Relaxed structures from a DFT study of C on Si's site next to interstitial Cl in Si (Fd-3m)

They can include metastable forms and reference structures, such as a clean host or a free molecule. Learned potentials proposed many of the starting structures, and made any amorphous part.

A periodic cell (CClSi255, charge +1), relaxed in HSE06:
257
Lattice="-10.8781 10.8781 10.8781 10.8781 -10.8781 10.8781 10.8781 10.8781 -10.8781" pbc="T T T"
Si 12.237 9.495 -6.821
Si 9.509 12.23 -6.809
Si 8.13 8.152 -5.472
Si 10.868 10.842 -5.479
Si 13.59 8.149 -5.44
Si 8.151 13.591 -5.448
Si 5.443 16.309 -5.44
Si 6.8 6.796 -4.083
Si 12.233 6.791 -4.078
Si 4.081 9.515 -4.081
Si 9.499 9.51 -4.102
Si 6.792 12.23 -4.091
Si 2.723 5.438 -2.714
Si 8.161 5.433 -2.721
Si 13.596 5.432 -2.719
Si 5.44 8.155 -2.72
Si 10.864 8.154 -2.731
Si 2.719 10.879 -2.718
Si 8.151 10.872 -2.729
Si 5.444 13.594 -2.725
Si 6.815 4.063 -1.363
Si 12.239 4.069 -1.358
Si 17.673 4.072 -1.357
Si 4.084 6.797 -1.358
Si 9.517 6.795 -1.361
Si 1.358 9.527 -1.354
Si 6.799 9.517 -1.362
Si 12.224 9.51 -1.36
Si 4.085 12.24 -1.361
Si 9.517 12.231 -1.368
Si 4.081 17.671 -1.366
Si 14.926 6.79 -1.329
Si 1.365 14.968 -1.349
Si 2.715 2.721 -0.002
Si 8.182 2.692 0.001
Si 13.599 2.709 -0.001
Si 19.005 2.686 0
Si 5.448 5.432 -0.002
Si 10.88 5.436 -0.002
Si 16.313 5.434 0.005
Si 2.722 8.162 0.002
Si 8.16 8.158 -0.002
Si 13.577 8.158 0.021
Si -0.006 10.889 0.005
Si 5.456 10.893 -0.001
Si 10.874 10.874 -0.003
Si 2.724 13.598 0.002
Si 0 16.32 0.004
Si 2.718 19.035 -0.007
Si 6.704 1.45 1.348
Si 4.073 -1.355 1.357
Si 9.329 -1.15 1.435
Si 17.628 1.304 1.351
Si 1.355 1.359 1.356
Si 12.231 1.359 1.364
Si 4.042 4.116 1.354
Si 9.518 4.078 1.356
Si 14.953 4.07 1.361
Si 1.343 6.808 1.356
Si 6.799 6.8 1.358
Si 12.224 6.795 1.376
Si -1.357 9.516 1.362
Si 4.088 9.529 1.357
Si 9.517 9.518 1.362
Si 1.364 12.239 1.363
Si 6.826 12.264 1.355
Si -1.355 14.956 1.366
Si 4.085 14.959 1.361
Si 1.364 17.668 1.36
Si 13.588 -0.092 2.609
Si 5.427 -2.713 2.724
Si 2.713 0.006 2.721
Si 19.027 -0.008 2.707
Si -0.008 2.715 2.715
Si 10.874 2.725 2.723
Si 16.304 2.696 2.71
Si 5.379 2.78 2.728
Si 8.161 5.442 2.715
Si 13.599 5.436 2.722
Si 2.696 5.463 2.72
Si -0.004 8.162 2.723
Si 5.441 8.164 2.716
Si 10.868 8.159 2.732
Si -2.705 10.867 2.73
Si 2.726 10.881 2.721
Si 8.163 10.886 2.717
Si 0.003 13.591 2.727
Si 5.452 13.608 2.719
Si -2.714 16.31 2.723
Si 2.718 16.302 2.73
Si -0.003 19.02 2.708
Si 7.997 0.161 2.776
Si 10.432 -2.241 3.211
Si 17.636 -1.367 4.027
Si 14.945 1.289 4.02
Si 6.744 -1.331 4.105
Si 4.057 1.384 4.088
Si 9.496 1.404 4.1
Si 1.349 4.083 4.073
Si 6.794 4.094 4.075
Si 12.238 4.077 4.081
Si 17.666 4.063 4.071
Si -1.365 6.797 4.08
Si 4.076 6.809 4.075
Si 9.508 6.799 4.09
Si -4.062 9.517 4.101
Si 1.364 9.518 4.081
Si 6.8 9.524 4.078
Si -1.351 12.23 4.092
Si 4.087 12.244 4.08
Si 1.363 14.934 4.102
Si -4.072 14.95 4.082
Si -1.359 17.667 4.082
Si 4.075 17.672 4.081
Si 9.376 -4.044 4.243
Si 12.277 -1.259 4.177
Si 10.882 -5.407 5.437
Si 13.598 -2.736 5.447
Si 16.311 -0.014 5.421
Si 13.597 2.682 5.404
Si -0.008 5.436 5.433
Si 10.88 5.441 5.441
Si 5.443 5.452 5.429
Si 2.722 8.161 5.443
Si -5.436 10.881 5.446
Si 5.442 10.885 5.437
Si -2.714 13.59 5.446
Si -5.435 16.315 5.437
Si -0.002 16.302 5.448
Si 5.398 0.022 5.464
Si 10.851 0.066 5.501
Si 2.706 2.744 5.453
Si 8.144 2.751 5.461
Si -2.69 8.157 5.472
Si 8.147 8.164 5.45
Si 0.01 10.868 5.455
Si 2.718 13.561 5.474
Si 8.036 -2.676 5.555
Si 1.359 1.306 6.743
Si 9.522 -6.79 6.789
Si 14.957 -6.794 6.793
Si 12.236 -4.074 6.816
Si 4.058 -1.367 6.81
Si 9.501 -1.344 6.834
Si 6.792 1.368 6.805
Si 12.238 1.398 6.836
Si -1.366 4.073 6.788
Si 4.098 4.108 6.807
Si 9.516 4.098 6.811
Si 14.959 4.055 6.777
Si -4.073 6.795 6.803
Si 1.363 6.785 6.79
Si 6.783 6.799 6.813
Si 12.242 6.799 6.798
Si -6.794 9.52 6.802
Si 4.08 9.526 6.799
Si 9.523 9.523 6.794
Si -4.068 12.229 6.808
Si 6.804 12.245 6.792
Si -1.354 14.937 6.814
Si 4.081 14.949 6.796
Si 6.725 -4.089 6.866
Si -1.305 9.507 6.85
Si 1.365 12.179 6.857
Si -0.016 2.633 8.068
Si 13.602 5.426 8.145
Si 8.165 10.885 8.149
Si 10.875 -8.151 8.153
Si 8.154 -5.44 8.162
Si 5.391 -2.718 8.204
Si 10.873 -2.714 8.172
Si 2.705 -0.01 8.159
Si 8.144 0.019 8.183
Si 5.436 2.726 8.161
Si 10.87 2.746 8.183
Si -2.708 5.442 8.166
Si 2.746 5.482 8.172
Si 8.158 5.454 8.165
Si 0.086 8.14 8.222
Si -5.432 8.157 8.164
Si 5.43 8.179 8.165
Si 10.881 8.162 8.155
Si 2.726 10.799 8.243
Si -2.702 10.863 8.171
Si -5.436 13.594 8.154
Si 0.003 13.568 8.181
Si 5.441 13.594 8.156
Si 1.433 3.923 9.345
Si 12.234 -6.799 9.517
Si 9.514 -4.084 9.523
Si 6.798 -1.37 9.528
Si 4.098 1.33 9.509
Si 9.505 1.383 9.533
Si -4.072 4.083 9.517
Si 6.775 4.111 9.51
Si -1.317 6.788 9.523
Si 9.523 6.806 9.521
Si -4.064 9.51 9.531
Si 6.807 9.524 9.508
Si -6.803 12.24 9.51
Si -1.309 12.162 9.548
Si 4.083 12.229 9.515
Si 3.992 6.966 9.602
Si 1.575 9.283 9.714
Si 0.164 5.309 10.649
C 2.842 8.111 10.771
Si 10.866 -5.451 10.88
Si 8.16 -2.726 10.885
Si 5.448 -0.016 10.886
Si 2.746 2.684 10.857
Si 8.138 2.745 10.887
Si -2.677 2.76 10.875
Si -5.435 5.441 10.878
Si 5.407 5.491 10.864
Si -2.697 8.169 10.915
Si 8.157 8.16 10.874
Si 0.074 10.776 10.934
Si 5.373 10.803 10.861
Si -5.447 10.88 10.874
Si 10.877 10.877 10.873
Si 1.989 6.617 11.627
Si 3.913 9.286 12.009
Si 9.496 -6.819 12.235
Si 6.796 -4.085 12.243
Si 4.084 -1.367 12.249
Si 6.82 1.339 12.239
Si 1.37 1.352 12.227
Si 4.149 4.023 12.208
Si -1.255 4.139 12.201
Si -4.083 6.812 12.241
Si 6.808 6.787 12.234
Si 9.518 9.514 12.233
Cl 0.177 7.424 12.419
Si 2.835 5.442 13.517
Si 5.388 8.15 13.514
Si 8.152 -5.448 13.599
Si 5.451 -2.722 13.613
Si 2.724 -0.002 13.599
Si 0.014 2.724 13.577
Si 5.475 2.685 13.602
Si -2.68 5.478 13.576
Si -1.351 1.371 14.948
Si -4.048 4.096 14.938
Si 1.353 4.15 14.879
Si 4.101 6.81 14.943
Si 4.083 -4.083 14.962
Si 1.363 -1.36 14.959
Si 4.078 1.365 14.958
Si 2.725 -2.719 16.32
Si 0.004 0.008 16.308
Si -2.711 2.727 16.307
Si 2.712 2.771 16.275
Si -5.436 5.434 16.309
Si 1.359 1.389 17.648
Si 2.716 0.017 19.017
Si 1.362 -1.351 20.386
Si -1.361 1.361 20.392

A periodic cell (CClSi255, charge +1), relaxed in DD-r2SCAN (8.5% exact exchange):
257
Lattice="-10.8755 10.8755 10.8755 10.8755 -10.8755 10.8755 10.8755 10.8755 -10.8755" pbc="T T T"
Si 12.237 9.494 -6.82
Si 9.51 12.228 -6.809
Si 8.131 8.151 -5.47
Si 10.869 10.841 -5.479
Si 13.59 8.148 -5.44
Si 8.152 13.588 -5.448
Si 6.801 6.795 -4.083
Si 12.233 6.79 -4.078
Si 4.083 9.513 -4.081
Si 9.5 9.509 -4.101
Si 6.794 12.228 -4.091
Si 2.725 5.438 -2.714
Si 8.162 5.433 -2.722
Si 13.595 5.432 -2.719
Si 5.442 8.154 -2.72
Si 10.865 8.153 -2.731
Si 2.722 10.877 -2.719
Si 8.153 10.871 -2.729
Si 5.445 13.592 -2.725
Si 6.816 4.064 -1.364
Si 12.239 4.069 -1.358
Si 17.671 4.072 -1.358
Si 4.086 6.797 -1.359
Si 9.518 6.794 -1.361
Si 1.361 9.525 -1.355
Si 6.801 9.516 -1.362
Si 12.224 9.509 -1.361
Si 4.087 12.238 -1.361
Si 9.517 12.229 -1.369
Si 14.925 6.79 -1.329
Si 1.368 14.966 -1.349
Si 5.433 0.003 -0.005
Si 2.717 2.721 -0.003
Si 8.182 2.693 0
Si 13.599 2.709 -0.002
Si 19.004 2.687 -0.001
Si 5.449 5.432 -0.002
Si 10.88 5.435 -0.003
Si 16.312 5.433 0.005
Si 2.724 8.161 0.001
Si 8.161 8.157 -0.003
Si 13.577 8.157 0.02
Si -0.003 10.887 0.005
Si 5.457 10.891 -0.002
Si 10.874 10.873 -0.003
Si 2.726 13.596 0.001
Si 0.004 16.317 0.003
Si 17.627 1.306 1.349
Si 6.707 1.449 1.347
Si 4.075 -1.354 1.356
Si 9.331 -1.149 1.435
Si 1.357 1.36 1.354
Si 12.231 1.359 1.363
Si 4.045 4.116 1.353
Si 9.519 4.078 1.355
Si 14.952 4.07 1.36
Si 1.346 6.807 1.355
Si 6.801 6.8 1.356
Si 12.224 6.794 1.374
Si -1.353 9.514 1.361
Si 4.09 9.527 1.356
Si 9.517 9.517 1.361
Si 1.367 12.237 1.362
Si 6.826 12.261 1.354
Si -1.351 14.954 1.365
Si 4.087 14.956 1.36
Si 1.366 17.665 1.358
Si 13.587 -0.091 2.61
Si 5.429 -2.711 2.723
Si 2.715 0.006 2.719
Si 19.026 -0.007 2.706
Si -0.005 2.715 2.713
Si 10.874 2.725 2.722
Si 16.303 2.696 2.709
Si 5.382 2.78 2.726
Si 8.162 5.442 2.714
Si 13.598 5.436 2.721
Si 2.699 5.462 2.719
Si 0 8.161 2.722
Si 5.443 8.163 2.715
Si 10.869 8.159 2.73
Si -2.701 10.865 2.728
Si 2.729 10.879 2.72
Si 8.164 10.885 2.716
Si 0.006 13.589 2.726
Si 5.454 13.606 2.717
Si -2.71 16.307 2.722
Si 2.72 16.3 2.728
Si 0 19.017 2.707
Si 7.999 0.161 2.776
Si 10.434 -2.24 3.208
Si 17.636 -1.366 4.026
Si 14.945 1.291 4.019
Si 6.743 -1.329 4.105
Si 4.059 1.385 4.085
Si 9.496 1.406 4.1
Si 1.351 4.083 4.071
Si 6.795 4.095 4.072
Si 12.238 4.077 4.079
Si 17.665 4.063 4.069
Si -1.362 6.797 4.078
Si 4.078 6.808 4.073
Si 9.509 6.798 4.088
Si -4.058 9.516 4.099
Si 1.367 9.517 4.079
Si 6.801 9.523 4.076
Si -1.348 12.228 4.09
Si 4.089 12.242 4.079
Si -4.068 14.948 4.08
Si 1.365 14.932 4.099
Si -1.355 17.664 4.08
Si 4.078 17.669 4.079
Si 9.375 -4.038 4.243
Si 12.275 -1.258 4.176
Si 10.881 -5.403 5.433
Si 13.597 -2.734 5.444
Si 16.31 -0.013 5.419
Si 2.708 2.744 5.449
Si 13.596 2.683 5.402
Si -5.431 5.431 5.436
Si -0.005 5.435 5.431
Si 10.88 5.441 5.439
Si 5.445 5.452 5.427
Si 2.724 8.16 5.44
Si 8.149 8.164 5.447
Si -5.432 10.88 5.443
Si 5.444 10.883 5.435
Si -2.711 13.588 5.444
Si -5.431 16.313 5.434
Si 0.001 16.299 5.446
Si 5.398 0.024 5.462
Si 10.85 0.068 5.5
Si 8.145 2.752 5.459
Si -2.687 8.156 5.469
Si 0.012 10.866 5.452
Si 2.72 13.559 5.471
Si 8.035 -2.672 5.555
Si 1.361 1.307 6.741
Si 9.522 -6.787 6.785
Si 14.956 -6.791 6.79
Si 12.236 -4.072 6.813
Si 4.06 -1.366 6.807
Si 9.5 -1.341 6.833
Si 6.793 1.369 6.803
Si 12.238 1.399 6.834
Si -1.362 4.073 6.785
Si 4.101 4.107 6.802
Si 9.518 4.099 6.809
Si 14.958 4.056 6.775
Si -4.069 6.795 6.801
Si 1.366 6.785 6.787
Si 6.785 6.799 6.81
Si 12.242 6.799 6.796
Si -6.789 9.519 6.799
Si -1.303 9.506 6.847
Si 4.082 9.524 6.796
Si 9.524 9.522 6.791
Si -4.064 12.228 6.805
Si 6.806 12.243 6.789
Si -1.351 14.935 6.811
Si 4.083 14.947 6.794
Si 6.726 -4.087 6.864
Si 1.368 12.178 6.853
Si 10.876 -8.148 8.149
Si -0.013 2.634 8.066
Si 13.602 5.427 8.143
Si 8.166 10.883 8.146
Si 8.155 -5.438 8.159
Si 5.393 -2.716 8.202
Si 10.873 -2.712 8.169
Si 2.707 -0.01 8.156
Si 8.145 0.021 8.181
Si 5.438 2.726 8.158
Si 10.871 2.747 8.18
Si -2.705 5.441 8.162
Si 2.749 5.479 8.165
Si 8.16 5.454 8.161
Si 0.088 8.138 8.218
Si -5.428 8.156 8.161
Si 5.432 8.178 8.162
Si 10.882 8.161 8.152
Si 2.728 10.798 8.239
Si -2.699 10.862 8.167
Si -5.432 13.593 8.151
Si 0.006 13.566 8.178
Si 5.442 13.592 8.153
Si 1.436 3.923 9.342
Si 12.234 -6.797 9.514
Si 9.515 -4.082 9.52
Si 6.799 -1.369 9.526
Si 4.101 1.33 9.505
Si 9.507 1.383 9.53
Si -4.068 4.083 9.514
Si 6.779 4.11 9.506
Si -6.792 6.793 9.509
Si -1.314 6.786 9.518
Si 9.524 6.806 9.518
Si -4.061 9.51 9.527
Si 6.808 9.523 9.505
Si -6.799 12.238 9.507
Si -1.307 12.162 9.544
Si 4.084 12.227 9.513
Si 3.997 6.96 9.596
Si 1.574 9.284 9.708
Si 0.167 5.307 10.645
C 2.845 8.109 10.768
Si 10.867 -5.448 10.877
Si 8.161 -2.725 10.882
Si 5.45 -0.015 10.883
Si 2.749 2.684 10.853
Si 8.141 2.745 10.884
Si -2.675 2.76 10.871
Si -5.43 5.441 10.874
Si 5.412 5.488 10.86
Si -8.155 8.156 10.867
Si -2.694 8.168 10.911
Si 8.159 8.159 10.87
Si 0.075 10.776 10.93
Si 5.376 10.803 10.858
Si 1.992 6.617 11.626
Si 3.917 9.287 12.009
Si 9.497 -6.816 12.231
Si 6.798 -4.083 12.239
Si 4.085 -1.366 12.245
Si 6.822 1.339 12.236
Si 1.373 1.353 12.223
Si 4.154 4.021 12.204
Si -1.253 4.138 12.197
Si -4.078 6.812 12.237
Si 6.81 6.787 12.23
Si 9.519 9.513 12.229
Cl 0.186 7.409 12.432
Si 2.84 5.441 13.51
Si 5.392 8.149 13.511
Si 8.153 -5.446 13.594
Si 5.452 -2.721 13.609
Si 2.726 -0.001 13.595
Si 0.017 2.726 13.572
Si 5.477 2.684 13.598
Si -2.676 5.478 13.573
Si -1.347 1.372 14.943
Si -4.044 4.096 14.934
Si 1.355 4.152 14.873
Si 4.103 6.809 14.937
Si 4.085 -4.081 14.957
Si 1.365 -1.358 14.954
Si 4.08 1.366 14.953
Si 2.727 -2.717 16.314
Si 0.006 0.01 16.303
Si -2.707 2.728 16.302
Si 2.714 2.772 16.27
Si -5.433 5.434 16.305
Si 1.361 1.39 17.643
Si 2.718 0.019 19.011
Si 1.365 -1.35 20.38
Si -1.358 1.362 20.386
Si 0.002 0 21.744

A periodic cell (CClSi255, charge +1), relaxed in r2SCAN:
257
Lattice="-10.8885 10.8885 10.8885 10.8885 -10.8885 10.8885 10.8885 10.8885 -10.8885" pbc="T T T"
Si 12.252 9.506 -6.828
Si 9.521 12.243 -6.817
Si 8.141 8.161 -5.477
Si 10.882 10.854 -5.485
Si 8.161 13.605 -5.454
Si 13.606 8.158 -5.446
Si 6.809 6.803 -4.088
Si 12.248 6.798 -4.082
Si 4.088 9.524 -4.086
Si 9.512 9.52 -4.106
Si 6.802 12.243 -4.096
Si 2.728 5.444 -2.718
Si 8.172 5.439 -2.725
Si 13.611 5.438 -2.722
Si 5.448 8.164 -2.723
Si 10.878 8.163 -2.734
Si 2.725 10.89 -2.722
Si 8.162 10.884 -2.732
Si 5.452 13.608 -2.728
Si 6.823 4.069 -1.365
Si 12.254 4.074 -1.36
Si 17.692 4.077 -1.359
Si 4.091 6.805 -1.36
Si 9.529 6.803 -1.363
Si 1.362 9.537 -1.356
Si 6.809 9.527 -1.364
Si 12.239 9.521 -1.362
Si 9.529 12.244 -1.37
Si 4.091 12.253 -1.363
Si 1.37 14.984 -1.351
Si 14.943 6.798 -1.331
Si 5.439 0.003 -0.005
Si 2.721 2.725 -0.003
Si 8.192 2.697 0
Si 13.615 2.712 -0.002
Si 19.027 2.691 -0.001
Si 5.456 5.439 -0.002
Si 10.893 5.442 -0.003
Si 16.331 5.44 0.005
Si 2.727 8.171 0.001
Si 8.17 8.167 -0.003
Si 13.593 8.167 0.02
Si -0.003 10.9 0.005
Si 5.463 10.904 -0.002
Si 10.887 10.886 -0.003
Si 2.729 13.612 0.001
Si 0.004 16.337 0.003
Si 6.715 1.451 1.348
Si 4.08 -1.355 1.357
Si 9.342 -1.152 1.436
Si 17.649 1.308 1.351
Si 1.359 1.362 1.356
Si 12.246 1.361 1.365
Si 4.05 4.12 1.355
Si 9.53 4.083 1.356
Si 14.97 4.075 1.361
Si 1.348 6.815 1.357
Si 6.809 6.808 1.358
Si 12.238 6.802 1.376
Si -1.355 9.526 1.362
Si 4.095 9.539 1.358
Si 9.528 9.529 1.363
Si 1.368 12.252 1.364
Si 6.834 12.276 1.356
Si -1.353 14.972 1.367
Si 4.092 14.974 1.362
Si 1.368 17.686 1.36
Si 13.603 -0.091 2.613
Si 5.435 -2.714 2.726
Si 2.719 0.006 2.722
Si 19.048 -0.007 2.709
Si -0.005 2.718 2.716
Si 10.887 2.728 2.725
Si 16.323 2.7 2.712
Si 5.388 2.783 2.729
Si 8.172 5.448 2.717
Si 13.614 5.442 2.724
Si 2.702 5.468 2.722
Si 0 8.17 2.725
Si 5.45 8.173 2.718
Si 10.882 8.168 2.733
Si -2.704 10.878 2.731
Si 2.732 10.892 2.723
Si 8.174 10.898 2.719
Si 0.006 13.605 2.729
Si 5.46 13.622 2.721
Si -2.714 16.327 2.725
Si 2.724 16.319 2.731
Si 0 19.04 2.71
Si 8.009 0.161 2.779
Si 10.445 -2.24 3.215
Si 17.657 -1.367 4.031
Si 14.963 1.292 4.024
Si 6.751 -1.33 4.11
Si 4.064 1.386 4.09
Si 9.507 1.408 4.105
Si 1.353 4.088 4.076
Si 6.804 4.1 4.077
Si 12.253 4.082 4.084
Si 17.686 4.068 4.074
Si -1.364 6.805 4.082
Si 4.083 6.816 4.078
Si 9.521 6.806 4.093
Si -4.063 9.527 4.104
Si 1.368 9.529 4.084
Si 6.809 9.534 4.081
Si -1.35 12.243 4.094
Si 4.094 12.256 4.084
Si 1.367 14.95 4.104
Si -4.073 14.966 4.085
Si -1.357 17.685 4.085
Si 4.082 17.69 4.084
Si 9.386 -4.042 4.249
Si 12.289 -1.26 4.182
Si 10.894 -5.409 5.439
Si 16.33 -0.013 5.426
Si 13.613 2.687 5.409
Si -5.437 5.437 5.442
Si -0.005 5.442 5.437
Si 10.893 5.448 5.445
Si 5.451 5.459 5.433
Si 2.727 8.17 5.446
Si -5.438 10.893 5.45
Si 5.45 10.896 5.442
Si -5.438 16.332 5.44
Si 13.614 -2.738 5.451
Si 5.405 0.024 5.468
Si 10.862 0.068 5.507
Si 2.711 2.747 5.456
Si 8.154 2.755 5.466
Si -2.691 8.166 5.475
Si 8.158 8.173 5.454
Si 0.012 10.879 5.459
Si -2.714 13.604 5.451
Si 2.723 13.575 5.478
Si 0.001 16.319 5.452
Si 8.044 -2.675 5.562
Si 1.363 1.309 6.749
Si 9.534 -6.795 6.793
Si 14.974 -6.799 6.798
Si 12.251 -4.077 6.821
Si 4.065 -1.368 6.815
Si 9.511 -1.342 6.842
Si 6.801 1.371 6.811
Si 12.252 1.401 6.842
Si -1.364 4.078 6.793
Si 4.106 4.111 6.809
Si 9.529 4.104 6.817
Si 14.976 4.061 6.783
Si -4.074 6.803 6.808
Si 1.368 6.793 6.795
Si 6.793 6.807 6.818
Si 12.257 6.807 6.804
Si -6.797 9.531 6.808
Si 4.087 9.535 6.805
Si 9.535 9.534 6.799
Si -4.069 12.242 6.813
Si 6.814 12.258 6.797
Si -1.353 14.953 6.819
Si 4.087 14.964 6.802
Si 6.734 -4.092 6.873
Si -1.305 9.517 6.855
Si 1.369 12.193 6.861
Si -0.013 2.638 8.076
Si 10.889 -8.158 8.159
Si 8.165 -5.444 8.169
Si 5.399 -2.719 8.211
Si 10.886 -2.715 8.178
Si 2.71 -0.01 8.165
Si 8.154 0.021 8.192
Si 5.444 2.729 8.168
Si 10.884 2.75 8.19
Si -2.709 5.447 8.171
Si 13.618 5.433 8.153
Si 2.753 5.486 8.174
Si 8.169 5.461 8.171
Si 0.087 8.148 8.227
Si -5.435 8.166 8.171
Si 5.439 8.187 8.172
Si 10.895 8.171 8.161
Si 2.731 10.811 8.248
Si -2.702 10.875 8.177
Si 8.175 10.896 8.156
Si -5.438 13.609 8.161
Si 0.006 13.582 8.188
Si 5.448 13.608 8.163
Si 1.438 3.928 9.353
Si 12.248 -6.805 9.525
Si 9.526 -4.087 9.531
Si 6.807 -1.371 9.537
Si 4.106 1.332 9.516
Si 9.518 1.385 9.542
Si -4.073 4.088 9.525
Si 6.787 4.115 9.517
Si -6.8 6.801 9.52
Si -1.316 6.794 9.529
Si 9.535 6.814 9.529
Si -4.066 9.521 9.538
Si 6.816 9.534 9.516
Si 4.089 12.241 9.524
Si -6.807 12.253 9.518
Si 4.002 6.967 9.608
Si -1.309 12.177 9.555
Si 1.575 9.296 9.719
Si 0.166 5.313 10.656
C 2.849 8.119 10.78
Si 10.88 -5.454 10.89
Si 8.171 -2.728 10.895
Si 5.456 -0.015 10.896
Si 2.753 2.686 10.865
Si 8.151 2.748 10.897
Si -2.679 2.763 10.884
Si -5.437 5.448 10.887
Si 5.419 5.494 10.873
Si -8.165 8.166 10.88
Si -2.698 8.178 10.924
Si 8.168 8.169 10.883
Si 0.075 10.789 10.943
Si 5.383 10.816 10.871
Si 1.997 6.622 11.637
Si 3.922 9.3 12.024
Si 9.509 -6.824 12.246
Si 1.374 1.355 12.237
Si 4.16 4.025 12.218
Si -1.255 4.142 12.211
Si 6.818 6.795 12.245
Si 9.53 9.524 12.244
Si 6.806 -4.087 12.253
Si 4.09 -1.367 12.26
Si 6.83 1.341 12.25
Si -4.083 6.82 12.252
Cl 0.187 7.412 12.452
Si 2.844 5.447 13.525
Si 5.398 8.159 13.527
Si 8.162 -5.453 13.611
Si 5.459 -2.724 13.625
Si 2.73 -0.001 13.611
Si 0.017 2.729 13.588
Si 5.484 2.687 13.614
Si -2.679 5.485 13.59
Si 1.357 4.157 14.89
Si 4.089 -4.086 14.975
Si 1.367 -1.36 14.972
Si -1.349 1.374 14.961
Si 4.084 1.368 14.971
Si -4.049 4.101 14.952
Si 4.107 6.817 14.955
Si 2.73 -2.72 16.334
Si 0.006 0.01 16.323
Si -2.711 2.731 16.322
Si 2.717 2.775 16.289
Si -5.439 5.441 16.325
Si 1.363 1.392 17.664
Si 2.721 0.019 19.034
Si 1.366 -1.351 20.404
Si -1.36 1.364 20.41
Si 0.002 0 21.77
